Relaxed structures from a DFT study of interstitial Si near the interface of SiO2 on Si3N4

They can include metastable forms and reference structures, such as a clean host or a free molecule. Learned potentials proposed many of the starting structures, and made any amorphous part.

A periodic cell (H22N162O150Si195, charge -2), relaxed in HSE06:
529
Lattice="11.3 11.3 0 -11.3 11.3 0 0.0291 0.0511 25.4063" pbc="T T T"
Si 1.029 7.909 0
O 6.282 10.135 0.12
Si 6.828 8.607 0.197
O -5.039 10.119 0.163
Si -4.445 8.611 0.258
Si -8.104 9.714 0.338
Si 3.195 9.707 0.304
O -0.787 10.557 0.321
O -2.304 17.162 0.282
N 1.788 17.771 0.312
O -2.31 5.878 0.369
N 1.773 6.439 0.365
N -0.599 7.836 0.442
O 10.42 10.549 0.42
N -0.605 19.146 0.414
O 4.984 5.864 0.73
Si -1.703 13.495 0.654
Si -1.68 2.203 0.785
N -7.129 8.343 0.821
N 4.171 8.34 0.776
O 4.997 17.2 0.78
N 1.666 9.237 0.891
O -0.253 14.195 0.887
N 1.647 20.577 0.894
O -0.234 2.907 1.013
Si 1.132 13.302 1.037
Si -5.197 16.021 1.017
Si 1.127 1.974 1.125
N -7.554 11.113 1.148
N 3.761 11.12 1.087
Si 6.119 16.071 1.09
N -3.041 14.337 1.242
N -3.021 3.055 1.335
Si 3.45 3.778 1.343
Si -5.823 10.871 1.327
Si 5.493 10.891 1.279
Si 3.466 15.111 1.303
Si -1.306 6.583 1.423
Si -1.312 17.857 1.357
N -5.054 12.29 1.644
N 6.256 12.311 1.639
O 2.546 13.818 1.635
O -8.758 13.783 1.71
N -6.235 14.755 1.697
N 5.074 14.785 1.71
N -4.685 7.937 1.831
N 6.583 7.925 1.765
N -2.062 12.123 1.791
Si -0.687 11.111 1.887
N -0.097 16.775 1.943
Si 1.516 17.409 1.929
N -0.119 5.464 2.014
Si 1.5 6.085 1.983
Si 10.595 11.078 1.977
N 9.253 12.149 1.963
Si -3.542 12.859 2.071
Si 7.748 12.869 2.14
N 0.672 12.161 2.195
N 0.645 0.844 2.299
N 2.677 4.905 2.347
Si 5.008 8.387 2.341
N 2.708 16.244 2.305
N -4.214 16.515 2.338
N -4.201 5.255 2.436
Si -6.283 8.375 2.388
Si 1.287 9.173 2.588
Si 1.319 20.478 2.611
Si -5.787 13.424 2.737
Si 5.488 13.436 2.729
Si -3.289 3.866 2.843
N -0.329 9.749 2.85
N -6.121 10.01 2.835
N 5.193 10.023 2.78
Si -3.272 15.154 2.758
Si -3.963 18.143 2.849
N -2.218 18.327 2.798
N -2.163 7.081 2.894
Si 3.743 10.991 2.89
N -0.315 21.02 2.941
Si -3.917 6.899 2.962
H -1.047 9.047 2.981
Si -7.563 10.985 2.955
N 1.535 18.822 3.006
H -1.011 20.28 2.969
N 1.45 7.51 3.082
H 3.333 7.243 3.43
N -4.227 13.824 3.398
N 7.029 13.83 3.445
Si -0.329 15.923 3.444
Si -0.345 4.56 3.469
N 2.373 10.156 3.526
H 3.636 18.125 3.479
N 4.299 7.466 3.608
N -8.938 10.154 3.616
N 4.295 12.53 3.639
N -6.882 7.425 3.686
N -6.997 12.541 3.666
N 0.866 14.709 3.677
N -1.818 15.133 3.653
N 0.851 3.368 3.773
N -1.828 3.789 3.764
Si 0.682 12.992 3.814
Si 2.365 15.511 3.819
Si 0.71 1.635 3.933
Si 2.348 4.198 3.868
H -1.578 13.191 4.07
H 9.704 12.802 4.293
N 6.664 7.197 4.436
N -0.868 12.545 4.381
Si -1.705 17.978 4.442
Si -1.663 6.689 4.531
N -0.151 17.391 4.502
N -0.168 5.948 4.633
N -4.469 7.359 4.578
Si 1.371 18.219 4.647
N -0.742 1.145 4.695
N 2.374 5.633 4.738
Si 1.295 6.875 4.73
N 2.388 16.925 4.704
N 1.947 12.446 4.877
N 3.442 14.809 4.948
N 3.383 3.49 5.019
N -9.321 12.397 4.991
N -2.874 5.531 5.114
Si 5.105 7.111 5.072
Si 1.85 10.732 5.101
Si 3.508 13.155 5.106
N -2.844 16.784 5.109
Si -6.047 7.17 5.167
Si -7.749 13.136 5.159
H 7.359 13.793 5.245
Si -9.343 10.677 5.267
H -3.95 13.718 5.373
Si -2.186 15.24 5.425
Si -2.277 4.001 5.48
N -2.317 19.181 5.494
N 0.298 10.446 5.663
N -2.021 7.757 5.828
Si -1.059 11.638 5.769
Si -3.643 18.063 5.756
Si -3.506 6.844 5.931
Si 3.302 16.268 5.936
Si 3.263 4.957 5.973
N 4.821 5.605 6.001
N -3.203 13.979 6.011
N 8.031 14.015 5.986
N 4.876 16.928 6.003
N 2.005 19.045 6.046
Si 10.458 11.484 6.073
N 0.484 21.64 6.099
N 1.792 7.688 6.189
N -8.079 10.187 6.317
N 3.003 10.173 6.275
N -2.378 10.672 6.274
N -0.872 15.371 6.343
H -0.481 5.016 6.38
N 4.93 8.223 6.437
N 9.028 10.626 6.414
H -5.583 10.699 6.468
H 5.489 10.681 6.487
N -6.195 8.242 6.553
H -0.775 17.661 6.62
N -1.127 4.295 6.674
N -7 12.867 6.694
N 4.155 12.857 6.708
Si -7.878 8.537 6.785
Si 3.263 8.53 6.758
Si -2.321 20.216 6.763
Si -2.004 9.083 6.871
Si -6.847 11.173 7.03
Si 4.209 11.153 7.014
N -0.605 12.201 7.278
N 2.311 16.475 7.346
N -4.366 17.892 7.287
N 2.259 5.196 7.38
N -4.284 6.53 7.4
Si 0.309 10.694 7.379
Si -5.518 16.569 7.412
Si 5.792 16.573 7.435
N 7.398 9.226 7.511
N -0.544 0.825 7.64
Si 7.495 13.8 7.595
Si 1.811 18.139 7.573
Si 1.777 6.81 7.737
Si 6.157 8.119 7.733
N -3.585 9.137 7.695
Si 7.929 10.817 7.731
Si -3.677 13.87 7.663
N 6.067 14.838 7.696
N -5.157 14.893 7.686
Si -4.935 8.139 7.849
Si 0.64 21.919 7.838
N -0.485 9.251 7.888
Si -3.177 10.909 7.867
Si -0.944 15.29 7.948
N 6.905 12.16 8.03
N -4.327 12.256 8.041
Si -0.468 18.125 7.953
Si -6.529 13.889 8.111
Si 4.633 13.898 8.122
N -1.366 19.611 8.081
N 1.531 11.569 8.219
N -9.394 11.741 8.182
N 0.627 3.223 8.317
Si -1.029 3.789 8.267
N 3.111 7.72 8.304
N 3.121 18.99 8.287
N 0.547 14.496 8.388
Si 0.731 1.588 8.506
N -2.304 2.644 8.47
Si 0.361 12.832 8.484
N -2.283 14.337 8.634
Si 1.903 15.441 8.648
Si 2.014 4.118 8.666
N 4.175 10.881 8.732
N -6.881 10.971 8.745
N 4.884 5.587 8.822
N 4.904 16.884 8.84
N -7.967 14.445 8.884
N 3.235 14.462 8.92
N 0.56 6.959 8.959
N -0.803 16.787 8.959
N 9.051 10.754 9.203
N -2.235 10.912 9.214
Si -0.837 20.799 9.193
Si 0.224 8.634 9.294
Si 5.642 11.696 9.255
Si -5.462 11.79 9.32
Si 9.637 12.548 9.328
Si 4.248 7.046 9.415
Si -7.022 7.065 9.41
N -5.684 8.194 9.445
N 5.56 8.178 9.401
Si 2.537 11.018 9.462
Si -8.465 11.132 9.513
N -1.073 4.844 9.618
H -6.008 16.362 9.587
H 5.274 16.351 9.617
N 5.062 13.18 9.724
N -6.112 13.271 9.758
N 1.686 9.564 9.883
N -9.198 9.722 9.891
N -0.069 1.176 9.987
N -0.275 12.683 10.082
H -1.922 4.829 10.161
N 1.735 4.872 10.193
Si 0.248 5.752 10.218
N 6.498 10.642 10.245
Si -1.702 13.795 10.174
N 1.606 16.247 10.171
N -4.712 10.736 10.372
Si 3.518 13.634 10.429
Si -7.638 13.71 10.45
Si -0.122 16.466 10.522
Si 8.095 11.107 10.648
Si -3.02 11.243 10.583
N 2.403 12.309 10.717
N 8.597 12.736 10.734
N -0.38 20.115 10.698
Si 5.855 9.145 10.791
Si -5.366 9.215 10.809
N -8.781 12.451 10.768
N -0.393 8.688 10.897
H -2.476 18.504 10.887
N 3.866 6.545 11.028
H -2.491 7.029 11.039
N -1.097 15.176 11.04
N 3.852 17.823 11.003
N -2.863 12.958 11.066
Si 1.276 20.572 11.226
Si 2.862 16.392 11.325
Si 0.787 0.881 11.401
Si 2.949 5.081 11.376
Si 0.624 12.184 11.402
Si 1.159 9.235 11.47
Si -1.297 18.952 11.635
N 3.615 14.834 11.708
N -7.572 14.876 11.74
Si -1.327 7.551 11.766
N -0.193 17.64 11.838
N -0.124 6.266 11.855
O -4.211 8.774 11.913
O 7.047 8.76 11.87
N -6.76 9.192 11.906
N 4.48 9.206 11.888
H -0.938 14.938 12.008
N -10.345 10.662 12.22
N -2.537 10.8 12.242
N 8.716 10.77 12.212
Si -7.542 7.69 12.26
Si 3.768 7.682 12.312
N 0.935 10.691 12.299
Si 9.139 12.497 12.334
N 2.02 19.371 12.308
N 2.044 8.051 12.417
N -0.479 1.633 12.546
Si -2.24 12.465 12.571
N -0.528 12.877 12.686
O 2.255 5.467 12.804
O 2.173 16.771 12.762
Si 1.157 6.651 12.943
O 5.604 16.064 12.907
Si 1.125 18.008 12.88
Si 7.445 9.944 12.96
Si -3.84 9.999 12.952
N 6.104 11.083 12.973
O -5.653 16.085 12.963
N -5.199 11.106 13.055
Si 4.509 14.875 13.218
N -1.676 19.576 13.211
N -1.673 8.178 13.319
Si -6.66 10.253 13.29
Si 4.626 10.278 13.283
Si -6.741 14.893 13.282
O 8.03 13.044 13.429
H -1.154 20.429 13.382
H -1.175 9.051 13.457
O -8.018 11.115 13.487
O 3.272 11.138 13.512
O 5.389 13.561 13.518
O -5.871 13.598 13.642
N -6.669 7.072 13.725
N 4.694 7.112 13.747
Si -9.58 10.731 13.725
Si 1.712 10.759 13.802
Si 6.54 12.5 13.833
O -3.248 12.936 13.78
Si -5.307 5.998 13.88
O -3.857 6.785 13.882
Si -5.245 17.327 13.905
O -3.792 18.096 13.86
Si -4.796 12.47 13.996
Si 0.109 1.88 14.105
O 1.118 3.13 14.25
Si 0.14 13.178 14.187
O 1.216 14.376 14.197
O 0.856 6.904 14.529
Si -2.898 7.982 14.494
O -10.322 11.893 14.547
O 0.831 18.25 14.476
Si -2.819 19.289 14.451
O 3.581 3.771 14.618
N -3.718 9.486 14.62
N 7.603 9.47 14.609
O 3.615 15.056 14.613
O 1.539 9.449 14.696
O 0.957 11.868 14.674
O 1.535 20.761 14.676
N -6.445 9.557 14.883
N 4.89 9.604 14.878
O -1.097 2.045 15.152
Si -6.789 7.934 15.215
Si 4.551 7.977 15.237
O -5.111 5.18 15.286
O -0.994 13.522 15.261
O -5.063 16.541 15.323
Si 2.231 3.321 15.423
O 6.496 11.897 15.362
Si 2.267 14.606 15.417
Si 1.537 19.355 15.437
Si 1.556 8.043 15.46
O -4.94 11.849 15.505
Si -5.013 10.203 15.606
Si 6.342 10.262 15.568
O 3.084 7.677 15.825
O 3.049 18.947 15.823
O -2.208 7.782 15.947
O -2.113 19.08 15.891
O -8.879 13.201 16.241
O -5.676 7.408 16.307
O 5.643 7.458 16.35
O 2.44 13.2 16.268
O 1.546 4.398 16.481
O 1.538 15.676 16.451
Si -4.973 5.982 16.674
Si -4.943 17.333 16.716
Si -1.066 1.957 16.754
O -0.794 5.823 16.829
Si -1.032 13.322 16.849
O -0.784 17.099 16.818
O 0.845 8.247 16.889
O 0.834 19.567 16.875
Si -2.015 6.807 17.21
O -5.138 9.957 17.227
O 6.224 10.061 17.186
O 8.76 12.82 17.182
O -2.53 12.88 17.174
Si -1.96 18.137 17.194
O 0.099 0.97 17.255
O -3.482 6.101 17.306
O 0.103 12.286 17.316
O -3.449 17.486 17.326
O -0.744 3.372 17.415
Si 0.195 4.67 17.378
Si -9.595 12.21 17.357
Si 1.709 12.211 17.385
Si 0.233 15.989 17.402
O -9.31 10.592 17.483
O 1.97 10.586 17.51
O -0.691 14.69 17.602
O -5.772 16.449 17.746
O 5.479 16.432 17.717
Si 1.215 9.26 18.107
Si 1.243 20.568 18.093
O -6.61 14.11 18.388
O 4.715 14.101 18.37
O -1.663 7.518 18.64
Si -5.459 10.765 18.596
Si 5.869 10.8 18.586
Si -3.321 13.082 18.553
Si 7.995 13.111 18.561
O -4.013 14.546 18.621
O 7.306 14.577 18.579
O -1.591 18.852 18.618
O -0.216 9.695 18.736
O 4.406 11.474 18.73
O -4.455 11.994 18.694
O -9.026 12.883 18.72
O 2.294 12.878 18.744
Si -5.483 15.22 18.736
Si 5.826 15.23 18.716
O -6.906 11.475 18.753
O 6.845 12.043 18.755
O -0.169 21.026 18.753
O 0.528 5.027 18.904
O 0.637 16.449 18.883
Si -7.465 12.949 19.13
Si 3.861 12.951 19.123
O 2.075 8.399 19.209
O 2.111 19.712 19.195
Si -1.337 8.839 19.536
Si -1.292 20.164 19.54
O -2.242 12.758 19.703
O 9.064 12.824 19.728
O -2.749 9.576 19.775
O 8.581 9.579 19.76
O -5.271 9.837 19.92
O 6.058 9.83 19.876
O 3.785 6.526 20.196
O -5.577 15.919 20.18
O 5.755 15.947 20.154
O 3.845 17.881 20.219
Si 0.701 4.932 20.501
Si 2.466 7.444 20.477
Si 0.765 16.282 20.481
Si 2.514 18.788 20.485
O 1.811 3.782 20.739
O -7.399 13.393 20.682
O 3.958 13.413 20.666
O 1.871 15.122 20.695
Si 7.375 9.827 20.826
O 1.269 6.411 20.902
Si -3.943 9.833 20.853
O 1.329 17.749 20.933
O -0.72 8.718 21.045
Si 4.797 5.591 21.073
Si 4.849 16.919 21.073
O -0.694 20.055 21.06
Si -2.335 12.263 21.237
Si 8.963 12.28 21.248
O -0.625 15.832 21.245
O -0.671 4.505 21.305
Si 3.101 3.213 21.527
O -3.649 11.316 21.493
O 7.665 11.304 21.48
Si 3.151 14.542 21.493
O -1.08 11.325 21.62
O 10.238 11.361 21.605
O 2.845 8.408 21.732
O 2.876 19.771 21.732
O 5.737 6.54 21.949
O 4.014 15.836 21.948
O 3.967 4.514 21.96
O -5.498 6.529 21.977
O -4.04 8.701 22.009
O 7.25 8.687 21.968
O -2.327 13.69 22
Si -0.487 9.917 22.142
O 8.936 13.679 22.064
Si -0.457 21.266 22.149
O 1.091 10.219 22.363
O -10.179 10.276 22.368
Si -1.246 14.837 22.412
Si -1.276 3.518 22.483
Si 6.775 7.386 22.839
O -8.671 13.734 22.838
O 2.663 13.754 22.789
Si -4.492 7.395 22.886
O -0.04 2.644 23.024
Si -9.116 9.219 22.98
Si 2.158 9.17 22.973
O -0.005 13.975 22.956
O -3.259 17.748 23.222
O -3.22 6.467 23.289
O -1.189 9.417 23.502
O -1.158 20.806 23.523
O -1.982 15.617 23.62
Si 1.377 2.902 23.721
O -1.988 4.305 23.703
Si 1.409 14.23 23.659
O 1.455 15.909 23.718
O 1.412 4.582 23.769
O 1.254 8.117 23.813
O 1.26 19.47 23.799
O 3.631 6.499 24.001
O 3.678 17.836 23.996
O -8.092 9.834 24.087
O 3.184 9.815 24.057
N 6.068 7.773 24.346
Si -2.984 5.34 24.447
N -5.196 7.776 24.398
Si -2.998 16.623 24.375
Si 2.504 5.464 24.602
Si 2.535 16.798 24.562
H -1.793 13.069 24.684
H 9.54 13.04 24.827
O 1.498 13.174 24.879
O -4.403 16.004 24.947
O 1.456 1.855 24.956
O -4.385 4.729 25.026
Si 4.678 7.129 25.109
Si -6.604 7.151 25.139
Si -1.35 9.243 25.101
Si -1.373 20.55 25.104
O 3.3 4.185 25.201
O 3.347 15.528 25.161
O 8.401 8.845 25.286
O -2.876 8.89 25.364
Si 1.056 19.293 25.392
